Relaxed point defects in Sr4Zr3O10 (Pbca)

Each is one defect in a periodic cell, named by the atoms that it adds and removes. Nearby atoms may have rearranged, and its site needn't be the most stable one. Unless it was free, the lattice is the bulk crystal's, which may come from another functional.

One Zr vacancy (O160Sr64Zr47, charge -3, atomic moments summing to 0.8 μB), loosely relaxed in r2SCAN:
271
Lattice="0 11.6633 0 -11.6338 5.8316 0 0 0 29.1255" pbc="T T T"
Zr -2.922 2.955 0.012
Zr -5.852 5.857 0.039
Zr -2.903 8.749 0.04
Zr -8.738 8.762 0.006
Zr -5.794 11.691 0.037
Zr -8.756 14.615 0.018
Zr -0.016 5.839 0.057
O -1.26 1.745 0.235
O -1.745 4.676 0.191
O -7.028 7.574 0.213
O -7.531 4.641 0.305
O -1.215 7.554 0.307
O -7.473 10.457 0.294
O -1.698 10.455 0.267
O -7.069 13.368 0.294
O -11.27 5.903 1.868
O -3.324 2.901 2.047
O -3.4 8.533 2.028
O -9.086 8.64 2.04
Sr -5.884 8.942 2.048
O -11.26 11.419 2.046
O -5.323 11.603 2.039
Sr -8.746 11.836 2.033
O -9.166 14.538 2.032
Sr -5.852 3.112 2.062
O -5.436 5.741 2.063
Sr -2.903 5.969 2.067
Sr -11.594 8.58 2.216
Sr -2.678 11.906 2.154
Sr -8.904 5.962 2.271
Sr -0.07 9.28 2.313
O -1.259 7.491 3.818
O -7 7.572 3.842
O -1.828 10.317 3.792
O -7.499 10.502 3.759
O -7.029 13.352 3.782
O -1.408 1.696 3.935
O -7.503 4.568 3.871
O -1.724 4.646 3.888
Zr 0.001 5.81 4.119
Zr -2.955 8.723 4.098
Zr -5.797 11.653 4.109
Zr -8.756 14.53 4.112
Zr -2.931 2.947 4.165
Zr -5.861 5.835 4.175
Zr -8.699 8.767 4.179
O -9.917 12.812 4.241
O -4.67 9.937 4.333
O -4.646 4.173 4.433
O -9.826 7.17 4.444
O -10.437 9.955 4.443
O -4.181 12.931 4.434
O -10.328 15.737 4.401
O -4.182 7.021 4.46
Sr -11.63 8.255 5.821
Sr -2.578 11.543 5.763
Sr -8.914 5.552 5.937
Sr -2.813 5.689 5.989
Sr -5.834 8.565 5.999
Sr -0.112 8.716 5.952
Sr -8.666 11.552 5.976
Sr -5.896 14.375 5.962
O -2.52 3.051 6.224
O -6.31 5.963 6.206
O -0.329 6.087 6.174
O -2.61 8.862 6.188
O -8.265 9.023 6.213
O -6.198 11.791 6.172
O -8.386 14.513 6.194
O -0.086 11.496 6.392
O -5.444 3.003 8.399
O -9.059 5.912 8.435
O -3.301 5.966 8.407
O -11.261 8.759 8.389
O -5.435 8.859 8.422
O -3.187 11.745 8.381
O -9.112 11.761 8.417
O -11.26 14.687 8.433
Sr -2.938 2.716 8.524
Sr -5.802 5.628 8.508
Sr -8.756 8.544 8.5
Sr -2.945 8.614 8.533
Sr -11.585 11.451 8.483
Sr -5.71 11.481 8.492
Sr -8.78 14.373 8.547
Sr -11.522 17.298 8.725
O -7.483 4.117 10.206
O -1.659 4.143 10.165
O -7.021 7.036 10.214
O -1.214 7.031 10.185
O -7.499 9.94 10.196
O -1.645 9.969 10.236
O -7.03 12.861 10.177
O -1.238 1.231 10.257
Zr -2.904 5.814 10.415
Zr -11.625 8.732 10.416
Zr -5.812 8.727 10.436
Zr -8.702 11.628 10.423
Zr -2.893 11.636 10.428
Zr -11.625 14.52 10.447
Zr -5.813 14.547 10.425
Zr -8.686 5.804 10.454
O -4.551 4.548 10.762
O -9.983 7.448 10.77
O -4.142 7.486 10.784
O -10.371 10.381 10.757
O -4.554 10.394 10.756
O -9.953 13.302 10.786
O -4.155 13.294 10.754
O -10.367 16.215 10.79
O -0.403 2.829 12.521
Sr -2.921 3.07 12.493
O -8.274 5.714 12.534
O -2.486 5.707 12.516
Sr -11.607 6.005 12.526
Sr -5.762 5.999 12.506
O -6.23 8.643 12.526
O -0.417 8.599 12.531
Sr -8.748 8.905 12.504
Sr -2.923 8.914 12.516
O -8.292 11.536 12.521
O -2.492 11.545 12.526
Sr -11.604 11.8 12.506
Sr -5.778 11.822 12.505
O -6.226 14.45 12.518
Sr -8.741 14.739 12.518
O -4.573 4.583 14.257
O -9.959 7.495 14.25
O -4.141 7.498 14.254
O -10.384 10.414 14.261
O -4.573 10.417 14.262
O -9.951 13.331 14.263
O -4.134 13.335 14.255
O -10.386 16.243 14.252
Zr -8.716 5.823 14.566
Zr -2.9 5.821 14.557
Zr -11.626 8.742 14.56
Zr -5.811 8.74 14.564
Zr -8.714 11.653 14.56
Zr -2.903 11.656 14.561
Zr -11.625 14.565 14.562
Zr -5.808 14.57 14.559
O -1.232 1.237 14.87
O -7.475 4.152 14.884
O -1.657 4.155 14.882
O -7.056 7.074 14.888
O -1.239 7.069 14.887
O -7.474 9.987 14.889
O -1.656 9.987 14.879
O -7.05 12.901 14.877
Sr -2.877 2.739 16.603
O -5.389 3.01 16.609
Sr -5.837 5.649 16.605
Sr -0.02 5.651 16.606
O -9.147 5.932 16.611
O -3.326 5.928 16.609
Sr -8.693 8.569 16.606
Sr -2.873 8.564 16.603
O -11.207 8.845 16.611
O -5.385 8.847 16.612
Sr -5.838 11.484 16.605
Sr -0.025 11.482 16.605
O -9.14 11.761 16.611
O -3.323 11.767 16.611
Sr -8.693 14.396 16.603
O -11.207 14.676 16.613
O -1.25 1.255 18.363
O -7.47 4.17 18.359
O -1.652 4.17 18.363
O -7.066 7.087 18.361
O -1.249 7.085 18.363
O -7.469 10.001 18.364
O -1.653 10.002 18.362
O -7.066 12.917 18.36
Zr -5.81 2.921 18.689
Zr -8.728 5.838 18.689
Zr -2.912 5.837 18.687
Zr -11.624 8.753 18.69
Zr -5.806 8.753 18.688
Zr -8.729 11.67 18.689
Zr -2.913 11.67 18.69
Zr -11.625 14.585 18.691
O -4.573 4.587 18.936
O -9.962 7.504 18.941
O -4.145 7.504 18.938
O -10.39 10.42 18.938
O -4.573 10.42 18.938
O -9.963 13.335 18.94
O -4.148 13.335 18.941
O -10.389 16.25 18.94
Sr -0.048 0.171 20.578
Sr -2.86 3.092 20.581
Sr -5.862 6.002 20.579
Sr -0.048 6.004 20.582
Sr -8.67 8.923 20.579
Sr -2.86 8.919 20.586
Sr -5.864 11.834 20.582
Sr -8.68 14.756 20.583
O -0.369 2.807 20.723
O -8.348 5.719 20.721
O -2.538 5.72 20.723
O -6.182 8.632 20.723
O -0.37 8.631 20.724
O -2.536 11.55 20.723
O -8.351 11.552 20.723
O -6.194 14.464 20.72
O -3.309 2.817 22.921
O -11.25 5.706 22.915
O -5.469 5.726 22.933
O -9.083 8.644 22.929
O -3.291 8.616 22.933
O -11.262 11.565 22.934
O -5.455 11.554 22.934
O -9.091 14.462 22.938
Sr -5.774 3.097 23.145
Sr -8.781 6.014 23.144
Sr -2.984 5.997 23.147
Sr -11.561 8.936 23.141
Sr -8.787 11.839 23.148
Sr -2.981 11.84 23.143
Sr -11.574 14.748 23.15
Sr -5.765 8.922 23.151
O -1.275 1.66 24.645
O -7.483 4.578 24.717
O -1.648 4.569 24.698
O -7.083 7.488 24.716
O -1.267 7.484 24.713
O -7.466 10.408 24.699
O -1.653 10.393 24.68
O -7.082 13.322 24.716
Zr -0.023 0.021 24.995
Zr -2.903 2.93 25.001
Zr -5.837 5.844 25.021
Zr -0.017 5.846 25.022
Zr -8.713 8.768 25.022
Zr -2.901 8.762 25.014
Zr -5.836 11.679 25.02
Zr -8.724 14.596 25.022
O -4.578 4.171 25.266
O -9.983 7.095 25.266
O -4.173 7.089 25.278
O -10.386 10.006 25.278
O -4.566 10.007 25.288
O -9.983 12.923 25.29
O -4.163 12.919 25.274
O -10.395 15.836 25.293
O -2.524 3.048 27.037
O -8.284 8.896 27.044
O -0.496 11.827 26.986
Sr -8.755 5.678 27.107
Sr -2.944 5.684 27.128
O -6.241 5.919 27.058
O -0.414 5.94 27.058
Sr -11.627 8.63 27.126
Sr -5.78 8.588 27.139
O -2.505 8.834 27.058
Sr -8.753 11.521 27.142
Sr -2.972 11.498 27.132
O -6.223 11.777 27.062
Sr -11.621 14.397 27.137
Sr -5.788 14.428 27.123
O -8.302 14.679 27.059
O -10.008 7.177 28.683
O -10.367 15.891 28.704
O -4.605 4.2 28.812
O -4.177 7.103 28.779
O -4.558 10.031 28.791
O -10.341 10.069 28.756
O -9.989 12.943 28.81
O -4.191 12.987 28.757
Zr -0.004 0.032 29.076

One interstitial O atom (O161Sr64Zr48, charge -2), loosely relaxed in r2SCAN:
273
Lattice="0 11.6633 0 -11.6338 5.8316 0 0 0 29.1255" pbc="T T T"
Zr -0.006 0.002 -0.001
Zr -0.009 5.834 0
Zr -8.731 8.762 0.001
O -1.232 1.691 0.303
O -7.506 4.619 0.28
O -1.686 4.613 0.255
O -7.056 7.526 0.276
O -1.239 7.521 0.282
O -7.487 10.446 0.257
O -1.686 10.432 0.261
O -7.041 13.363 0.27
O -3.302 2.851 2.03
Sr -5.834 3.1 2.042
O -11.243 5.696 2.025
O -5.416 5.737 2.024
Sr -2.887 5.978 2.05
O -3.375 8.61 1.997
O -9.115 8.712 2.032
Sr -5.88 8.927 2.037
Sr -0.011 8.916 2.039
O -11.252 11.528 2.034
O -5.37 11.568 1.994
Sr -8.732 11.848 2.017
Sr -2.869 11.856 2.028
O -9.119 14.49 2.022
Sr -0.006 3.074 2.093
Sr -8.721 6.025 2.082
O -1.664 10.361 3.693
O -7.474 10.456 3.695
O -1.261 1.646 3.835
O -7.462 4.571 3.802
O -1.666 4.585 3.842
O -7.078 7.502 3.816
O -1.263 7.497 3.755
O -7.049 13.329 3.776
Zr -2.911 2.912 4.135
Zr -5.821 5.831 4.12
Zr -2.924 8.734 4.058
Zr -0.012 11.645 4.132
Zr -11.627 11.68 4.146
Zr -5.81 11.663 4.058
Zr -8.722 14.59 4.125
Zr -8.72 8.794 4.159
O -4.592 4.15 4.343
O -4.133 7.043 4.302
O -9.994 7.107 4.262
O -4.591 9.978 4.295
O -9.958 12.905 4.265
O -4.135 12.896 4.281
O -10.36 15.833 4.344
O -10.404 10.01 4.422
Sr -2.869 5.689 6.003
Sr -5.788 8.585 6
Sr -0.131 8.714 5.983
Sr -2.961 11.464 5.994
Sr -8.592 11.646 5.965
Sr -5.835 14.393 6.004
Sr -0.027 2.712 6.099
Sr -8.702 5.791 6.085
O -0.398 6.089 6.147
O -2.665 8.816 6.137
O -8.158 9.12 6.084
O -0.544 11.384 6.082
O -6.074 11.8 6.128
O -8.341 14.477 6.143
O -2.658 2.993 6.179
O -6.108 5.984 6.162
O -10.133 7.227 7.239
O -5.536 3.045 8.432
O -3.25 5.881 8.418
Sr -8.949 8.82 8.411
O -5.436 8.868 8.402
O -9.026 11.661 8.394
O -3.334 11.776 8.387
O -11.265 14.581 8.395
O -8.624 5.267 8.479
Sr -11.395 5.732 8.455
O -11.585 9.311 8.452
Sr -11.537 11.731 8.518
Sr -2.951 2.814 8.591
Sr -5.827 5.62 8.554
Sr -2.967 8.562 8.576
Sr -5.798 11.478 8.555
Sr -8.68 14.478 8.596
O -1.224 1.239 10.094
O -7.016 7.025 10.233
O -1.258 7.074 10.236
O -1.698 9.949 10.213
O -7.031 12.864 10.217
O -7.486 9.971 10.25
Zr -0.047 2.962 10.396
O -1.799 4.092 10.436
Zr -8.679 5.798 10.42
Zr -5.838 8.735 10.428
Zr 0 8.771 10.435
Zr -2.876 11.662 10.398
O -7.475 4.06 10.547
Zr -2.917 5.821 10.47
O -9.994 7.462 10.522
Zr -8.709 11.656 10.457
Zr -5.808 14.552 10.502
O -4.556 10.401 10.739
O -9.982 13.301 10.739
O -4.601 4.587 10.784
O -4.164 7.497 10.759
O -10.357 10.388 10.819
O -4.118 13.324 10.767
O -10.393 16.238 10.76
O -0.362 2.757 12.522
Sr -2.913 3.077 12.546
O -8.363 5.814 12.534
Sr -11.592 6.002 12.486
Sr -5.819 6.004 12.514
O -0.397 8.639 12.528
O -6.232 8.65 12.53
Sr -8.777 8.882 12.451
Sr -2.928 8.902 12.498
O -8.296 11.567 12.541
O -2.478 11.577 12.512
Sr -11.616 11.846 12.513
Sr -5.778 11.783 12.502
Sr -8.717 14.736 12.54
O -2.516 5.8 12.555
O -6.169 14.339 12.581
O -4.585 4.596 14.277
O -9.937 7.535 14.304
O -4.143 7.522 14.293
O -10.401 10.434 14.272
O -4.565 10.422 14.269
O -9.958 13.338 14.288
O -4.11 13.343 14.344
O -10.398 16.268 14.275
Zr -8.725 5.84 14.568
Zr -2.917 5.839 14.573
Zr -11.623 8.746 14.558
Zr -5.818 8.746 14.564
Zr -8.72 11.655 14.57
Zr -2.89 11.656 14.554
Zr -11.625 14.578 14.564
Zr -5.801 14.56 14.585
O -1.23 1.247 14.892
O -7.473 4.167 14.856
O -1.663 4.164 14.865
O -7.052 7.081 14.904
O -1.246 7.089 14.906
O -7.466 10.008 14.907
O -1.648 9.997 14.889
O -7.075 12.922 14.947
Sr -2.867 2.731 16.591
O -5.383 3.028 16.643
Sr -5.839 5.656 16.6
Sr -0.026 5.659 16.596
O -9.142 5.928 16.629
O -3.329 5.933 16.635
Sr -8.699 8.578 16.596
Sr -2.878 8.585 16.594
O -11.219 8.857 16.625
O -5.391 8.855 16.628
Sr -5.828 11.486 16.604
Sr -0.026 11.487 16.598
O -3.303 11.739 16.627
O -9.156 11.751 16.631
Sr -8.686 14.402 16.593
O -11.203 14.685 16.626
O -1.247 1.251 18.386
O -7.468 4.168 18.387
O -1.655 4.167 18.387
O -7.065 7.083 18.383
O -1.247 7.083 18.385
O -7.468 9.999 18.387
O -1.649 9.995 18.389
O -7.065 12.915 18.383
Zr -5.804 2.921 18.695
Zr -8.728 5.837 18.688
Zr -2.911 5.838 18.692
Zr -11.622 8.755 18.687
Zr -5.806 8.752 18.686
Zr -8.729 11.668 18.684
Zr -2.909 11.666 18.688
Zr -11.619 14.584 18.685
O -4.561 4.575 18.98
O -9.969 7.494 18.956
O -4.156 7.491 18.966
O -10.381 10.407 18.965
O -4.562 10.406 18.964
O -9.967 13.326 18.958
O -4.155 13.318 18.961
O -10.379 16.241 18.964
Sr -0.054 0.171 20.561
Sr -2.843 3.084 20.557
Sr -5.876 6.008 20.562
Sr -0.052 6.004 20.56
Sr -8.665 8.918 20.559
Sr -2.839 8.914 20.558
Sr -5.877 11.829 20.559
Sr -8.666 14.747 20.561
O -0.361 2.797 20.742
O -8.358 5.717 20.743
O -2.532 5.717 20.745
O -6.182 8.634 20.742
O -0.355 8.63 20.741
O -8.36 11.545 20.742
O -2.532 11.541 20.743
O -6.184 14.457 20.746
O -3.27 2.807 22.941
O -11.268 5.717 22.945
O -5.45 5.715 22.942
O -9.093 8.633 22.943
O -3.273 8.635 22.94
O -11.264 11.546 22.944
O -5.445 11.545 22.94
O -9.099 14.468 22.942
Sr -5.755 3.086 23.126
Sr -8.785 6.007 23.127
Sr -2.967 6.004 23.127
Sr -11.575 8.919 23.125
Sr -5.757 8.915 23.127
Sr -8.783 11.84 23.126
Sr -2.963 11.838 23.125
Sr -11.576 14.752 23.126
O -1.249 1.666 24.722
O -7.475 4.577 24.716
O -1.659 4.582 24.725
O -7.068 7.496 24.725
O -1.251 7.495 24.719
O -7.475 10.411 24.722
O -1.661 10.414 24.728
O -7.07 13.327 24.712
Zr -0.008 0.011 25
Zr -2.899 2.925 24.998
Zr -5.827 5.84 24.998
Zr -0.007 5.842 24.997
Zr -8.719 8.758 24.999
Zr -2.902 8.755 24.996
Zr -5.825 11.675 24.992
Zr -8.718 14.59 24.997
O -4.563 4.173 25.301
O -9.979 7.088 25.301
O -4.167 7.089 25.296
O -10.383 10.003 25.3
O -4.565 10.004 25.299
O -9.979 12.92 25.301
O -4.161 12.921 25.294
O -10.383 15.836 25.303
O -2.485 8.84 27.049
O -6.241 11.786 27.046
O -2.485 3.022 27.057
Sr -8.761 5.668 27.097
Sr -2.933 5.665 27.083
O -6.25 5.929 27.054
O -0.417 5.942 27.058
Sr -11.605 8.582 27.09
Sr -5.798 8.575 27.081
O -8.313 8.852 27.057
Sr -8.758 11.501 27.091
Sr -2.936 11.489 27.083
O -0.421 11.782 27.06
Sr -11.607 14.406 27.088
Sr -5.791 14.418 27.086
O -8.306 14.684 27.055
O -4.578 4.173 28.8
O -9.978 7.095 28.816
O -4.17 7.09 28.757
O -10.387 10.014 28.782
O -4.569 10.011 28.757
O -9.976 12.924 28.81
O -4.149 12.929 28.78
O -10.39 15.839 28.779
Zr -2.905 2.926 29.118
Zr -5.825 5.841 29.119
Zr -2.92 8.746 29.108
Zr -5.814 11.674 29.101
Zr -8.722 14.595 29.122

One interstitial O atom (O161Sr64Zr48, charge -1, atomic moments summing to 0.9 μB), loosely relaxed in r2SCAN:
273
Lattice="0 11.6633 0 -11.6338 5.8316 0 0 0 29.1255" pbc="T T T"
Zr -0.003 5.833 -0.003
Zr -8.727 8.753 0
O -1.233 1.679 0.298
O -7.495 4.605 0.289
O -1.674 4.6 0.267
O -7.059 7.51 0.296
O -1.242 7.51 0.288
O -7.479 10.428 0.279
O -1.671 10.421 0.284
O -7.046 13.349 0.282
O -3.298 2.837 2.035
Sr -5.823 3.086 2.037
O -11.213 5.709 2.03
O -5.409 5.73 2.034
Sr -2.879 5.986 2.038
O -3.359 8.621 2.013
O -9.13 8.676 2.045
Sr -5.869 8.92 2.041
Sr -0.018 8.906 2.029
O -11.24 11.538 2.036
O -5.375 11.564 2.011
Sr -8.721 11.841 2.013
Sr -2.873 11.851 2.024
O -9.13 14.485 2.021
Sr -0.017 3.084 2.065
Sr -8.696 6.013 2.061
O -7.477 10.44 3.73
O -1.659 10.375 3.73
O -1.242 1.65 3.799
O -7.451 4.556 3.803
O -1.677 4.598 3.816
O -7.083 7.489 3.836
O -1.255 7.499 3.773
O -7.054 13.32 3.778
Zr -2.885 2.907 4.135
Zr -5.799 5.819 4.118
Zr -2.919 8.731 4.076
Zr -0.007 11.64 4.113
Zr -11.631 11.653 4.141
Zr -5.805 11.659 4.075
Zr -8.726 14.565 4.101
Zr -8.73 8.78 4.15
O -4.137 7.055 4.332
O -4.588 9.979 4.32
O -9.956 12.889 4.28
O -4.139 12.907 4.315
O -4.565 4.152 4.375
O -9.985 7.091 4.369
O -10.434 9.971 4.417
O -10.365 15.825 4.355
Sr -8.645 5.651 5.995
Sr -2.853 5.672 5.996
Sr -5.833 8.588 5.996
Sr -0.11 8.665 5.978
Sr -2.941 11.462 5.992
Sr -8.612 11.613 5.972
Sr -5.862 14.4 5.988
Sr -11.599 8.429 6.103
O -2.621 8.839 6.148
O -8.251 9.083 6.117
O -0.51 11.562 6.104
O -6.103 11.795 6.142
O -8.361 14.522 6.141
O -2.541 2.984 6.171
O -6.124 5.957 6.164
O -0.381 6.088 6.151
O -9.931 7.03 7.472
O -5.494 3.042 8.406
O -8.808 5.327 8.425
O -3.262 5.911 8.404
O -5.459 8.884 8.397
O -11.447 9.2 8.418
O -9.035 11.68 8.401
O -3.306 11.783 8.388
O -11.293 14.601 8.399
Sr -8.845 8.876 8.506
Sr -11.556 11.658 8.529
Sr -11.525 17.256 8.512
Sr -2.951 2.793 8.569
Sr -5.814 5.632 8.56
Sr -2.973 8.573 8.568
Sr -5.779 11.5 8.563
Sr -8.74 14.485 8.583
O -1.221 1.243 10.113
O -7.075 7.076 10.163
O -1.258 7.074 10.23
O -1.689 9.971 10.196
O -7.047 12.904 10.197
O -1.757 4.116 10.344
O -7.462 10.019 10.27
Zr -0.028 2.951 10.403
O -7.477 4.118 10.395
Zr -8.711 5.83 10.449
Zr -5.835 8.745 10.437
Zr -2.888 11.667 10.415
Zr -2.917 5.822 10.456
Zr -0.014 8.755 10.456
Zr -8.713 11.687 10.468
Zr -5.814 14.573 10.47
O -9.983 7.489 10.621
O -4.175 7.496 10.748
O -4.556 10.407 10.746
O -9.979 13.329 10.746
O -4.595 4.595 10.774
O -10.358 10.407 10.8
O -4.136 13.332 10.755
O -10.413 16.25 10.775
O -0.384 2.793 12.514
Sr -2.918 3.091 12.528
O -8.34 5.772 12.512
O -2.52 5.774 12.54
Sr -11.609 6.019 12.51
Sr -5.803 6 12.524
O -6.236 8.628 12.523
O -0.421 8.633 12.527
Sr -8.772 8.927 12.489
Sr -2.943 8.911 12.509
O -8.299 11.592 12.538
O -2.486 11.578 12.509
Sr -11.626 11.832 12.524
Sr -5.779 11.818 12.508
O -6.199 14.411 12.55
Sr -8.725 14.758 12.524
O -4.584 4.598 14.274
O -9.951 7.523 14.274
O -4.15 7.516 14.28
O -10.393 10.431 14.263
O -4.572 10.421 14.255
O -9.963 13.346 14.27
O -4.133 13.342 14.296
O -10.4 16.266 14.261
Zr -8.731 5.839 14.57
Zr -2.915 5.841 14.572
Zr -5.822 8.75 14.563
Zr -11.629 8.752 14.557
Zr -8.725 11.671 14.572
Zr -2.902 11.663 14.557
Zr -11.631 14.582 14.566
Zr -5.81 14.573 14.575
O -1.237 1.25 14.875
O -7.482 4.169 14.859
O -1.665 4.167 14.865
O -7.06 7.08 14.887
O -1.245 7.085 14.894
O -7.479 10.004 14.882
O -1.661 9.999 14.878
O -7.068 12.922 14.919
Sr -2.877 2.744 16.595
O -5.393 3.029 16.628
Sr -5.841 5.664 16.601
Sr -0.029 5.664 16.602
O -9.146 5.932 16.616
O -3.329 5.935 16.626
Sr -8.7 8.585 16.599
Sr -2.883 8.585 16.597
O -11.219 8.856 16.616
O -5.401 8.857 16.618
Sr -5.836 11.495 16.604
Sr -0.033 11.493 16.6
O -9.153 11.764 16.624
O -3.315 11.756 16.616
Sr -8.693 14.411 16.598
O -11.211 14.69 16.619
O -1.252 1.257 18.378
O -7.471 4.174 18.379
O -1.656 4.172 18.379
O -7.07 7.089 18.375
O -1.252 7.089 18.379
O -7.472 10.005 18.378
O -1.653 10.003 18.379
O -7.07 12.921 18.378
Zr -5.808 2.926 18.69
Zr -8.731 5.842 18.687
Zr -2.914 5.842 18.69
Zr -11.626 8.757 18.685
Zr -5.81 8.757 18.685
Zr -8.732 11.673 18.686
Zr -2.914 11.672 18.685
Zr -11.625 14.588 18.685
O -9.971 7.5 18.946
O -4.568 10.414 18.949
O -4.155 13.328 18.948
O -4.568 4.583 18.963
O -4.157 7.498 18.953
O -10.386 10.414 18.953
O -9.972 13.331 18.951
O -10.384 16.247 18.952
Sr -0.058 0.172 20.559
Sr -2.847 3.084 20.557
Sr -5.876 6.009 20.56
Sr -0.056 6.006 20.56
Sr -8.668 8.919 20.559
Sr -2.847 8.917 20.558
Sr -5.877 11.833 20.559
Sr -8.667 14.748 20.559
O -0.361 2.802 20.736
O -8.361 5.721 20.736
O -2.539 5.719 20.74
O -6.182 8.64 20.736
O -0.361 8.638 20.737
O -2.542 11.549 20.736
O -8.363 11.55 20.738
O -6.182 14.464 20.739
O -3.27 2.806 22.943
O -11.269 5.718 22.945
O -5.451 5.718 22.944
O -9.089 8.635 22.946
O -3.272 8.636 22.943
O -11.265 11.546 22.945
O -5.449 11.545 22.942
O -9.094 14.468 22.943
Sr -5.756 3.086 23.125
Sr -8.784 6.006 23.126
Sr -2.966 6.005 23.127
Sr -11.575 8.916 23.126
Sr -5.758 8.914 23.126
Sr -8.781 11.837 23.127
Sr -2.965 11.837 23.125
Sr -11.576 14.75 23.126
O -1.248 1.665 24.729
O -7.475 4.58 24.723
O -1.658 4.582 24.73
O -7.066 7.497 24.733
O -1.248 7.496 24.727
O -7.475 10.411 24.732
O -1.66 10.414 24.732
O -7.067 13.327 24.72
Zr -0.007 0.01 24.999
Zr -2.898 2.925 24.997
Zr -5.825 5.84 24.997
Zr -0.006 5.841 24.997
Zr -8.718 8.757 25
Zr -2.901 8.755 24.996
Zr -5.824 11.674 24.994
Zr -8.716 14.589 24.995
O -4.562 4.173 25.303
O -9.979 7.089 25.303
O -4.164 7.089 25.301
O -10.38 10.004 25.305
O -4.564 10.004 25.302
O -9.977 12.921 25.302
O -4.161 12.921 25.299
O -10.38 15.836 25.303
O -2.489 3.018 27.061
Sr -8.756 5.668 27.087
Sr -2.93 5.664 27.081
O -6.241 5.93 27.062
O -0.413 5.938 27.062
Sr -11.606 8.582 27.087
Sr -5.792 8.577 27.08
O -8.31 8.847 27.066
O -2.486 8.845 27.058
Sr -8.756 11.496 27.085
Sr -2.934 11.493 27.082
O -6.238 11.778 27.056
O -0.416 11.773 27.064
Sr -11.607 14.408 27.083
Sr -5.786 14.414 27.083
O -8.301 14.682 27.058
O -4.575 4.166 28.809
O -9.972 7.088 28.812
O -4.162 7.084 28.777
O -10.383 10.006 28.797
O -4.567 10.005 28.774
O -9.97 12.918 28.809
O -4.149 12.92 28.795
O -10.386 15.833 28.783
Zr -2.903 2.92 29.12
Zr -11.632 5.83 29.121
Zr -5.819 5.836 29.117
Zr -2.916 8.747 29.112
Zr -5.813 11.668 29.107
Zr -8.719 14.589 29.114
